Relaxed crystal structures

Ti3Cr2Ge3 (P63/mcm), relaxed in PBEsol:
{"group": "P6_3/mcm", "cell": {"a": 7.297, "c": 4.892}, "sites": [["Ti", "6g", 0.2435, 0, 0.25], ["Cr", "4d", "1/3", "2/3", 0], ["Ge", "6g", 0.6019, 0, 0.25]]}

TiMo2Si6 (C222), relaxed in r2SCAN:
{"group": "C222", "cell": {"a": 4.678, "b": 8.051, "c": 6.455}, "sites": [["Ti", "2a", 0, 0, 0], ["Mo", "4k", 0.25, 0.25, 0.6683], ["Si", "4g", 0, 0.3433, 0], ["Si", "8l", 0.2427, 0.4174, 0.3315]]}

Ti2MoSi6 (C222), relaxed in r2SCAN:
{"group": "C222", "cell": {"a": 4.684, "b": 8.126, "c": 6.483}, "sites": [["Mo", "2a", 0, 0, 0], ["Ti", "4k", 0.25, 0.25, 0.6661], ["Si", "4g", 0, 0.3343, 0], ["Si", "8l", 0.2361, 0.4203, 0.3326]]}

TiV2Si6 (C222), relaxed in r2SCAN:
{"group": "C222", "cell": {"a": 4.602, "b": 7.939, "c": 6.386}, "sites": [["Ti", "2a", 0, 0, 0], ["V", "4k", 0.25, 0.25, 0.6678], ["Si", "4g", 0, 0.3405, 0], ["Si", "8l", 0.2438, 0.4163, 0.3371]]}

Ti4VGe3 (I4/mcm), relaxed in r2SCAN:
{"group": "I4/mcm", "cell": {"a": 9.916, "c": 5.014}, "sites": [["Ti", "16k", 0.0803, 0.222, 0], ["V", "4b", 0, 0.5, 0.25], ["Ge", "4a", 0, 0, 0.25], ["Ge", "8h", 0.1584, 0.6584, 0]]}

Ti4VGe3 (P-31m), relaxed in r2SCAN:
{"group": "P-31m", "cell": {"a": 7.49, "c": 5.116}, "sites": [["Ti", "6k", 0.2498, 0, 0.2495], ["V", "2c", "1/3", "2/3", 0], ["Ti", "2d", "1/3", "2/3", 0.5], ["Ge", "6k", 0.6084, 0, 0.2429]]}

Ti4VGe3 (P-31m), relaxed in PBEsol:
{"group": "P-31m", "cell": {"a": 7.438, "c": 5.066}, "sites": [["Ti", "6k", 0.2489, 0, 0.2492], ["V", "2c", "1/3", "2/3", 0], ["Ti", "2d", "1/3", "2/3", 0.5], ["Ge", "6k", 0.6073, 0, 0.2425]]}
